Relaxed structures: amorphous W76Mo24

A learned potential made each cell by melting and quenching, and DFT then relaxed it at 0 K.

A cell of the glass, with its volume free (24 Mo and 76 W atoms), relaxed in r2SCAN:
100
Lattice="11.7797 0 0 0 11.7797 0 0 0 11.7797" pbc="T T T"
W 9.121 7.504 0.029
Mo 11.492 3.437 0.12
W 2.608 10.038 0.13
W 9.697 10.061 0.064
W 7.356 0.901 0.242
W 1.525 1.25 0.456
W 0.437 8.232 0.495
W 6.242 6.865 0.592
W 1.536 5.537 0.786
W 9.188 2.95 1.294
Mo 3.228 7.442 1.341
Mo 0.134 10.997 1.427
Mo 4.021 0.478 1.506
W 4.909 4.722 1.635
W 10.515 5.961 1.58
Mo 2.539 3.224 1.689
W 4.816 9.368 1.874
W 6.66 2.645 2.025
Mo 7.771 5.469 2.036
Mo 9.168 0.019 2.14
W 7.8 8.614 2.48
W 10.607 8.696 2.507
Mo 11.521 1.868 2.581
Mo 6.281 11.476 2.608
W 1.823 9.674 2.8
W 0.271 4.452 2.977
W 1.039 7.055 2.991
W 5.484 6.937 3.103
W 1.961 0.628 3.295
W 3.247 5.248 3.537
W 9.229 4.235 3.716
W 4.564 2.176 3.793
W 4.028 10.924 4.038
W 11.264 10.943 3.951
W 6.065 4.343 4.285
W 3.259 8.187 4.275
W 7.288 1.793 4.351
W 1.879 3.112 4.469
W 10.692 6.525 4.512
W 8.293 11.102 4.491
W 6.181 9.133 4.563
W 9.836 1.565 4.684
W 7.569 6.451 4.657
W 9.136 8.699 4.846
Mo 0.372 8.545 5.227
Mo 0.454 1.218 5.517
W 1.659 5.792 5.476
Mo 5.862 0.071 5.599
W 11.162 4.008 5.646
Mo 4.701 6.703 5.7
W 1.901 10.505 5.698
W 3.269 1.241 5.926
W 8.341 3.559 6.121
W 3.879 4.086 6.141
W 10.482 11.037 6.391
W 9.312 5.876 6.603
Mo 4.618 9.605 6.559
W 5.825 2.561 6.814
W 6.377 5.326 7.046
Mo 7.112 7.811 7.049
W 2.501 7.945 7.021
W 7.681 10.266 7.063
W 1.268 3.297 7.24
W 7.997 1.05 7.284
Mo 10.028 8.477 7.264
W 10.509 1.862 7.491
W 0.169 6.494 7.604
W 1.512 0.338 7.895
W 0.635 9.518 7.939
W 4.893 0.004 8.191
W 2.472 5.41 8.354
W 3.382 2.407 8.46
W 4.531 7.199 8.466
W 7.852 3.896 8.698
W 10.881 4.108 8.871
W 5.954 9.365 9.047
W 10.259 11.308 8.984
W 4.986 4.331 9.1
Mo 9.254 6.463 9.078
W 3.148 9.796 9.121
W 8.466 8.93 9.467
W 6.124 1.839 9.59
W 0.355 1.765 9.749
W 7.644 11.432 9.686
W 6.699 6.488 9.801
Mo 10.973 8.511 9.839
W 9.109 2.193 10.128
Mo 1.867 7.635 10.056
W 3.077 0.567 10.261
W 2.099 3.725 10.436
Mo 0.619 10.731 10.47
W 11.556 5.981 10.562
Mo 4.572 8.336 11.001
Mo 3.97 5.597 11.082
W 5.167 11.124 11.136
W 9.091 4.845 11.151
Mo 6.708 3.884 11.422
W 4.34 2.567 11.54
Mo 10.468 0.756 11.723
W 7.032 9.445 11.776

A cell of the glass, with its volume free (24 Mo and 76 W atoms), relaxed in r2SCAN:
100
Lattice="11.7862 0 0 0 11.7862 0 0 0 11.7862" pbc="T T T"
W 7.327 0.565 0.02
W 3.466 10.752 0.06
W 6.765 3.228 0.284
W 11.584 5.107 0.682
W 5.182 5.8 0.75
W 3.274 8.196 0.692
W 9.505 2.102 0.903
W 5.928 10.151 1.176
W 11.552 0.222 1.429
Mo 2.645 5.3 1.418
W 0.668 7.561 1.424
W 10.475 9.472 1.584
W 7.797 8.338 1.716
W 2.733 1.209 1.79
W 0.518 2.834 1.803
W 7.391 5.221 1.976
W 9.796 6.728 2.038
Mo 1.475 10.173 2.104
Mo 8.611 11.238 2.094
W 5.521 0.743 2.153
W 5.004 3.24 2.421
W 5.209 7.848 2.441
W 7.717 2.199 2.784
W 9.833 4.138 2.774
W 3.93 10.233 3.028
W 0.521 5.623 3.348
W 10.349 1.584 3.437
W 2.496 7.628 3.369
W 2.492 3.481 3.492
W 4.755 5.622 3.68
W 11.55 8.307 3.886
Mo 1.173 0.919 4.009
W 6.505 10.074 4.049
W 10.95 10.871 4.035
Mo 7.287 7.081 4.109
W 9.007 9.031 4.151
Mo 3.7 0.987 4.353
Mo 7.071 4.376 4.436
W 8.432 0.199 4.66
Mo 9.935 6.003 4.679
W 0.054 3.535 4.773
W 1.945 10.044 4.761
W 6.304 1.585 4.913
W 4.3 8.105 5.179
W 4.571 3.54 5.286
W 9.129 3.183 5.388
W 2.64 5.327 5.612
W 1.101 7.401 5.928
W 4.494 10.687 5.898
Mo 11.015 1.234 6.094
W 2.112 2.786 6.34
W 5.519 6.045 6.264
W 6.968 8.422 6.343
W 9.971 7.82 6.646
W 11.677 10 6.64
W 9.132 10.438 6.703
Mo 11.435 5.197 6.848
Mo 8.314 5.707 6.774
W 1.961 0.25 6.871
W 4.612 1.475 7.016
W 6.804 3.526 7.053
W 8.363 1.313 7.208
W 2.469 9.366 7.26
W 6.526 11.063 7.379
W 3.243 6.843 7.757
W 4.444 4.146 8.045
W 5.044 8.77 8.1
W 9.765 3.54 8.271
W 10.738 0.452 8.512
W 0.539 2.536 8.496
W 1.963 4.741 8.514
W 0.457 7.685 8.642
Mo 6.251 6.421 8.735
Mo 3.85 11.348 8.725
W 7.769 8.678 8.906
W 9.385 6.466 8.987
Mo 10.366 9.389 9.128
W 3.018 2.073 9.201
W 1.042 10.794 9.2
Mo 6.036 1.624 9.306
W 8.252 11.338 9.302
Mo 7.268 4.312 9.493
W 11.463 5.073 9.726
Mo 2.959 8.89 9.829
Mo 8.579 2.083 10.028
Mo 4.031 6.307 10.201
Mo 5.768 10.744 10.167
Mo 11.157 2.492 10.813
W 4.495 3.842 10.844
W 1.558 6.588 10.846
Mo 1.485 0.768 11.135
W 5.666 8.281 11.111
Mo 10.205 11.595 11.068
W 1.833 3.637 11.21
W 10.22 7.614 11.243
W 9.286 4.578 11.303
W 7.611 6.565 11.294
Mo 0.713 9.404 11.293
W 8.26 9.691 11.355
W 4.408 1.379 11.463

A cell of the glass, with its volume free (24 Mo and 76 W atoms), relaxed in r2SCAN:
100
Lattice="11.7902 0 0 0 11.7902 0 0 0 11.7902" pbc="T T T"
W 9.087 10.163 0.087
W 11.198 2.699 0.369
W 2.02 6.349 0.413
W 1.983 1.928 0.463
W 4.592 1.071 0.587
Mo 8.531 2.985 0.927
Mo 6.754 8.465 0.943
W 3.663 4.028 1
Mo 9.411 7.522 1.189
W 4.6 6.718 1.293
W 4.436 9.932 1.524
W 9.846 0.413 1.579
W 7.094 5.391 1.554
W 0.84 4.187 1.818
Mo 9.84 4.969 1.762
Mo 6.861 11.164 1.824
W 2.273 8.584 1.934
W 0.094 7.042 2.039
W 11.437 9.962 1.958
Mo 2.449 11.571 2.085
W 5.913 2.841 2.158
Mo 0.502 1.191 2.722
W 8.715 9.731 2.792
W 7.92 1.464 3.042
W 3.17 2.546 2.992
Mo 2.491 5.694 3.214
W 4.949 0.424 3.417
W 10.36 2.678 3.418
Mo 7.781 7.13 3.384
W 5.255 5.026 3.523
Mo 4.49 7.663 3.635
W 10.805 8.403 3.997
W 6.104 9.618 4.036
Mo 8.125 4.151 4.064
W 11.042 5.496 4.069
W 3.414 10.149 4.115
W 0.881 10.623 4.213
W 10.148 11.478 4.262
W 0.957 3.225 4.514
W 1.651 7.994 4.627
W 5.819 2.4 4.889
Mo 7.316 11.627 4.941
W 2.731 1.124 5.183
W 8.65 9.092 5.338
Mo 3.428 3.812 5.388
W 8.883 1.954 5.583
W 1.373 5.446 5.837
W 8.723 6.117 5.774
Mo 3.91 6.288 5.786
W 6.463 7.396 5.911
W 11.736 1.03 5.951
W 4.339 8.791 6.249
W 10.713 3.917 6.323
W 4.746 11.578 6.287
W 6.049 4.642 6.396
W 11.105 7.147 6.359
W 2.17 10.409 6.544
W 11.435 9.832 6.635
W 9.26 11.274 6.886
W 6.663 10.104 7.159
W 4.375 2.356 7.33
W 1.944 7.744 7.299
W 7.075 1.315 7.372
W 1.33 2.783 7.548
W 8.395 3.891 7.596
W 8.929 8.58 7.833
Mo 10.103 1.492 8.107
W 3.163 4.806 8.073
Mo 2.694 0.523 8.206
W 0.556 5.416 8.354
W 7.31 6.408 8.356
W 9.814 5.924 8.467
W 4.703 6.93 8.471
W 4.015 9.797 8.755
Mo 5.893 4.08 8.905
Mo 11.432 7.961 8.929
W 1.365 10.043 9.237
Mo 5.401 0.763 9.341
Mo 8.062 11.214 9.336
W 10.575 10.5 9.389
W 10.733 3.482 9.464
W 6.547 8.708 9.485
W 0.74 1.254 9.83
Mo 7.898 2.409 9.771
W 2.073 7.136 9.774
W 3.493 2.471 9.996
W 9.003 7.995 10.383
W 1.49 4.088 10.56
W 4.016 5.36 10.616
Mo 8.627 4.935 10.71
W 9.869 0.988 10.761
W 6.413 6.406 10.925
W 3.054 11.329 10.952
W 4.077 8.355 11.054
W 5.885 10.622 11.05
W 11.22 5.815 11.154
W 5.946 3.447 11.339
W 11.699 8.589 11.436
Mo 7.305 0.951 11.78
Mo 0.3 11.412 11.766

A cell of the glass, with its volume free (24 Mo and 76 W atoms), relaxed in r2SCAN:
100
Lattice="11.7869 0 0 0 11.7869 0 0 0 11.7869" pbc="T T T"
W 1.215 8.468 0.058
W 6.841 3.96 0.347
W 0.67 11.559 0.496
W 3.451 1.023 0.593
Mo 10.802 2.195 0.661
W 10.667 9.399 0.835
W 0.477 4.71 0.895
Mo 4.807 5.708 0.899
Mo 9.348 4.735 1.026
Mo 8.624 7.499 1.214
W 3.083 9.979 1.165
W 7.865 10.23 1.154
W 2.991 3.747 1.346
Mo 5.583 8.508 1.719
W 8.362 1.558 1.87
W 2.745 7.135 1.896
Mo 5.448 2.725 2.064
W 6.868 5.893 2.306
W 5.331 11.599 2.283
W 0.902 2.037 2.361
W 11.508 6.887 2.378
W 10.671 11.613 2.52
W 0.849 9.355 2.844
Mo 10.604 3.861 2.978
W 2.198 11.6 3.044
W 1.577 4.755 3.24
W 9.842 9.007 3.303
W 7.667 3.566 3.473
W 4.342 4.963 3.524
W 9.248 6.069 3.613
W 8.204 11.027 3.642
W 3.574 9.504 3.668
W 3.11 2.297 3.764
Mo 5.01 7.422 3.994
W 7.549 8.052 3.953
W 6.514 1.191 4.256
W 9.635 1.677 4.349
W 2.205 7.153 4.41
W 6.035 10.025 4.755
Mo 11.669 5.66 4.968
W 0.308 3.082 5.108
W 6.897 5.432 5.139
W 4.134 0.032 5.199
W 0.875 0.617 5.221
W 5.075 3.146 5.231
Mo 11.323 8.138 5.225
W 10.68 10.762 5.492
Mo 9.533 4.186 5.747
W 1.611 9.883 5.771
W 2.38 4.463 5.87
W 8.638 9.314 6.081
W 8.117 0.175 6.167
W 4.396 6.001 6.169
W 9.213 6.759 6.341
W 3.953 8.92 6.337
W 7.555 2.832 6.499
W 2.765 1.973 6.607
W 6.342 7.774 6.563
W 10.31 1.436 6.949
Mo 1.773 7.133 6.894
Mo 5.59 1.352 7.234
Mo 11.718 5.312 7.484
W 6.377 10.573 7.487
W 3.471 11.236 7.705
Mo 4.789 3.961 7.768
Mo 7.36 5.48 7.802
Mo 11.157 8.699 7.786
Mo 0.495 2.728 7.906
W 0.638 11.496 7.873
W 9.554 10.749 8.325
W 9.447 3.653 8.417
W 7.832 8.287 8.549
W 3.816 6.831 8.615
W 2.36 4.531 8.716
W 2.137 9.15 8.664
W 8.149 1.021 8.876
W 9.932 6.493 8.941
W 4.99 9.253 9.135
W 2.8 1.669 9.218
W 6.768 3.138 9.381
W 0.902 6.982 9.533
W 5.164 0.461 9.677
W 11.008 1.21 9.735
W 5.373 5.477 10.139
W 11.651 10.142 10.123
Mo 7.305 10.566 10.13
Mo 11.282 4.28 10.257
W 2.629 10.976 10.438
Mo 8.169 5.646 10.522
W 9.253 8.765 10.52
Mo 8.877 2.719 10.914
W 4.411 3.16 10.952
W 2.48 5.58 11.128
Mo 6.624 7.886 11.121
W 3.728 8.03 11.084
W 1.408 2.576 11.172
Mo 9.456 11.669 11.381
W 10.85 6.784 11.479
W 6.63 1.12 11.723
W 5.235 10.413 11.651
